Relaxed structures from a DFT study of IF5 adsorbed on bare Cu(111)

They can include metastable forms and reference structures, such as a clean host or a free molecule. Learned potentials proposed many of the starting structures, and made any amorphous part.

A slab (64 Cu, 5 F and 1 I atoms), relaxed in r2SCAN+rVV10 with the first 32 atoms held:
70
Lattice="10.07 0 0 -5.035 8.7209 0 0 0 27" pbc="T T F"
Cu 0 1.454 5
Cu 2.518 1.454 5
Cu 5.035 1.454 5
Cu 7.553 1.454 5
Cu -1.259 3.634 5
Cu 1.259 3.634 5
Cu 3.776 3.634 5
Cu 6.294 3.634 5
Cu -2.518 5.814 5
Cu 0 5.814 5
Cu 2.518 5.814 5
Cu 5.035 5.814 5
Cu -3.776 7.994 5
Cu -1.259 7.994 5
Cu 1.259 7.994 5
Cu 3.776 7.994 5
Cu 1.259 0.727 7.056
Cu 3.776 0.727 7.056
Cu 6.294 0.727 7.056
Cu 8.811 0.727 7.056
Cu 0 2.907 7.056
Cu 2.518 2.907 7.056
Cu 5.035 2.907 7.056
Cu 7.553 2.907 7.056
Cu -1.259 5.087 7.056
Cu 1.259 5.087 7.056
Cu 3.776 5.087 7.056
Cu 6.294 5.087 7.056
Cu -2.518 7.267 7.056
Cu 0 7.267 7.056
Cu 2.518 7.267 7.056
Cu 5.035 7.267 7.056
Cu 2.491 0.018 9.093
Cu 4.997 0.029 9.088
Cu 7.552 0.035 9.097
Cu 10.034 0.011 9.107
Cu 1.23 2.2 9.077
Cu 3.759 2.193 9.112
Cu 6.26 2.176 9.142
Cu 8.77 2.197 9.108
Cu -0.03 4.381 9.093
Cu 2.488 4.391 9.111
Cu 5.003 4.376 9.088
Cu 7.519 4.373 9.09
Cu 1.233 6.542 9.09
Cu -1.283 6.562 9.102
Cu 3.725 6.566 9.14
Cu 6.258 6.556 9.09
Cu 1.237 8.019 10.974
Cu -0.01 1.495 11.103
Cu 2.457 1.48 11.109
Cu 1.211 3.638 11.109
Cu -1.29 3.682 11.108
Cu 3.738 3.656 11.113
Cu 6.25 3.68 11.114
Cu -2.567 5.827 11.118
Cu -0.065 5.818 11.128
Cu 5.016 5.816 11.114
Cu -3.786 8.01 11.108
Cu -1.322 8.002 11.125
Cu 4.952 1.492 11.206
Cu 7.553 1.538 11.177
Cu 2.474 5.786 11.206
Cu 3.817 8.016 11.173
F 4.897 0.835 13.222
F 7.316 1.346 13.163
F 1.913 6.072 13.243
F 3.536 7.929 13.163
I 1.388 8.102 13.422
F -0.349 7.083 13.469

A slab (64 Cu, 5 F and 1 I atoms), relaxed in r2SCAN+rVV10 with the first 32 atoms held:
70
Lattice="10.07 0 0 -5.035 8.7209 0 0 0 27" pbc="T T F"
Cu 0 1.454 5
Cu 2.518 1.454 5
Cu 5.035 1.454 5
Cu 7.553 1.454 5
Cu -1.259 3.634 5
Cu 1.259 3.634 5
Cu 3.776 3.634 5
Cu 6.294 3.634 5
Cu -2.518 5.814 5
Cu 0 5.814 5
Cu 2.518 5.814 5
Cu 5.035 5.814 5
Cu -3.776 7.994 5
Cu -1.259 7.994 5
Cu 1.259 7.994 5
Cu 3.776 7.994 5
Cu 1.259 0.727 7.056
Cu 3.776 0.727 7.056
Cu 6.294 0.727 7.056
Cu 8.811 0.727 7.056
Cu 0 2.907 7.056
Cu 2.518 2.907 7.056
Cu 5.035 2.907 7.056
Cu 7.553 2.907 7.056
Cu -1.259 5.087 7.056
Cu 1.259 5.087 7.056
Cu 3.776 5.087 7.056
Cu 6.294 5.087 7.056
Cu -2.518 7.267 7.056
Cu 0 7.267 7.056
Cu 2.518 7.267 7.056
Cu 5.035 7.267 7.056
Cu -0.005 0.02 9.134
Cu 2.492 0.001 9.101
Cu 5.002 0.019 9.112
Cu 7.531 0.016 9.087
Cu 1.197 2.216 9.072
Cu 3.762 2.201 9.101
Cu 6.246 2.19 9.113
Cu 8.779 2.196 9.097
Cu -0.03 4.381 9.096
Cu 2.498 4.355 9.134
Cu 4.995 4.373 9.109
Cu 7.516 4.381 9.075
Cu -1.291 6.577 9.113
Cu 1.234 6.551 9.088
Cu 3.751 6.555 9.087
Cu 6.262 6.569 9.109
Cu 2.412 1.514 10.964
Cu 7.509 1.466 11.107
Cu -1.315 3.666 11.106
Cu 6.284 3.662 11.109
Cu -2.547 5.808 11.109
Cu -0.033 5.844 11.107
Cu 2.497 5.845 11.117
Cu 5.002 5.833 11.112
Cu 1.27 7.987 11.1
Cu 3.738 7.995 11.117
Cu -0.109 1.477 11.153
Cu 5.043 1.469 11.17
Cu 1.184 3.716 11.151
Cu 3.782 3.675 11.201
Cu -3.809 7.968 11.202
Cu -1.269 7.979 11.17
F 4.29 0.427 12.825
F 3.878 2.973 13.201
F -3.158 8.235 13.202
F 0.254 1.361 13.392
I 2.251 1.607 13.417
F 1.469 3.458 13.399

A slab (64 Cu, 5 F and 1 I atoms), relaxed in rev-vdW-DF2 with the first 32 atoms held:
70
Lattice="10.204 0 0 -5.102 8.8369 0 0 0 27.3591" pbc="T T F"
Cu 0 1.473 5.066
Cu 2.551 1.473 5.066
Cu 5.102 1.473 5.066
Cu 7.653 1.473 5.066
Cu -1.276 3.682 5.066
Cu 1.276 3.682 5.066
Cu 3.826 3.682 5.066
Cu 6.378 3.682 5.066
Cu -2.551 5.891 5.066
Cu 0 5.891 5.066
Cu 2.551 5.891 5.066
Cu 5.102 5.891 5.066
Cu -3.826 8.1 5.066
Cu -1.276 8.1 5.066
Cu 1.276 8.1 5.066
Cu 3.826 8.1 5.066
Cu 1.276 0.737 7.15
Cu 3.826 0.737 7.15
Cu 6.378 0.737 7.15
Cu 8.928 0.737 7.15
Cu 0 2.946 7.15
Cu 2.551 2.946 7.15
Cu 5.102 2.946 7.15
Cu 7.653 2.946 7.15
Cu -1.276 5.155 7.15
Cu 1.276 5.155 7.15
Cu 3.826 5.155 7.15
Cu 6.378 5.155 7.15
Cu -2.551 7.364 7.15
Cu 0 7.364 7.15
Cu 2.552 7.364 7.15
Cu 5.102 7.364 7.15
Cu -0.008 0.02 9.216
Cu 2.509 0.006 9.232
Cu 5.074 0.012 9.217
Cu 7.592 0.035 9.191
Cu 1.241 2.219 9.228
Cu 3.797 2.226 9.193
Cu 6.354 2.227 9.217
Cu -0.02 4.43 9.206
Cu 2.525 4.444 9.228
Cu 7.633 4.425 9.205
Cu 5.076 4.451 9.232
Cu -1.291 6.642 9.205
Cu 3.805 6.624 9.216
Cu 6.349 6.644 9.231
Cu 8.913 2.201 9.254
Cu 1.275 6.646 9.254
Cu 3.731 8.155 11.094
Cu -2.534 5.881 11.246
Cu 0.016 1.51 11.344
Cu 2.55 1.496 11.257
Cu 5.054 1.501 11.255
Cu 7.586 1.554 11.303
Cu -1.288 3.711 11.264
Cu 1.25 3.696 11.261
Cu 3.806 3.671 11.257
Cu 6.351 3.712 11.258
Cu -0.032 5.888 11.264
Cu 2.526 5.858 11.344
Cu 5.1 5.875 11.312
Cu -3.814 8.11 11.313
Cu -1.315 8.108 11.257
Cu 1.172 8.118 11.303
F 5.578 7.085 13.035
F 0.108 0.801 13.378
F 3.181 6.134 13.381
F 7.869 1.298 13.527
F 1.532 8.005 13.525
I 3.579 8.242 13.574

A slab (64 Cu, 5 F and 1 I atoms), relaxed in vdW-DF2 with the first 32 atoms held:
70
Lattice="10.6168 0 0 -5.3084 9.1944 0 0 0 28.4661" pbc="T T F"
Cu 0 1.533 5.271
Cu 2.655 1.533 5.271
Cu 5.308 1.533 5.271
Cu 7.963 1.533 5.271
Cu -1.327 3.831 5.271
Cu 1.327 3.831 5.271
Cu 3.981 3.831 5.271
Cu 6.636 3.831 5.271
Cu -2.655 6.13 5.271
Cu 0 6.13 5.271
Cu 2.655 6.13 5.271
Cu 5.308 6.13 5.271
Cu -3.981 8.428 5.271
Cu -1.327 8.428 5.271
Cu 1.327 8.428 5.271
Cu 3.981 8.428 5.271
Cu 1.327 0.766 7.439
Cu 3.981 0.766 7.439
Cu 6.636 0.766 7.439
Cu 9.289 0.766 7.439
Cu 0 3.065 7.439
Cu 2.655 3.065 7.439
Cu 5.308 3.065 7.439
Cu 7.963 3.065 7.439
Cu -1.327 5.363 7.439
Cu 1.327 5.363 7.439
Cu 3.981 5.363 7.439
Cu 6.636 5.363 7.439
Cu -2.655 7.662 7.439
Cu 0 7.662 7.439
Cu 2.655 7.662 7.439
Cu 5.308 7.662 7.439
Cu 7.927 0.021 9.531
Cu 0.001 0 9.63
Cu 5.28 0.014 9.556
Cu -1.309 2.282 9.619
Cu 1.302 2.294 9.612
Cu 3.961 2.31 9.555
Cu 6.61 2.317 9.557
Cu -0.004 4.599 9.578
Cu 2.646 4.621 9.612
Cu 5.296 4.632 9.61
Cu 7.957 4.592 9.57
Cu -1.325 6.904 9.57
Cu 1.35 6.888 9.619
Cu 3.982 6.895 9.631
Cu 6.62 6.905 9.616
Cu -2.69 9.188 9.61
Cu 3.807 8.528 11.592
Cu 5.295 1.54 11.728
Cu 2.696 1.551 11.711
Cu 7.896 1.605 11.69
Cu -1.315 3.832 11.737
Cu 1.325 3.832 11.727
Cu 3.986 3.786 11.711
Cu 6.647 3.82 11.719
Cu -2.57 6.081 11.688
Cu 0.006 6.119 11.737
Cu -1.311 8.424 11.719
Cu 1.231 8.45 11.689
Cu 0.027 1.573 11.838
Cu 5.334 6.023 11.776
Cu 2.633 6.086 11.838
Cu -3.876 8.46 11.776
F 5.921 7.309 13.316
F 0.183 0.755 13.795
F 3.422 6.359 13.797
I 3.782 8.543 14.342
F 8.433 1.192 14.759
F 1.858 8.189 14.763

The free adsorbate (5 F and 1 I atoms), relaxed in rev-vdW-DF2:
6
pbc="F F F"
I -0.208 -0.071 0.403
F -1.753 0.571 -0.534
F -0.524 -1.819 -0.321
F 0.315 1.747 0.732
F 1.543 -0.642 0.945
F 0.628 0.214 -1.224

The free adsorbate (5 F and 1 I atoms), relaxed in vdW-DF2:
6
pbc="F F F"
I -0.204 -0.07 0.396
F -1.794 0.582 -0.539
F -0.539 -1.858 -0.321
F 0.318 1.782 0.754
F 1.572 -0.656 0.971
F 0.646 0.22 -1.261
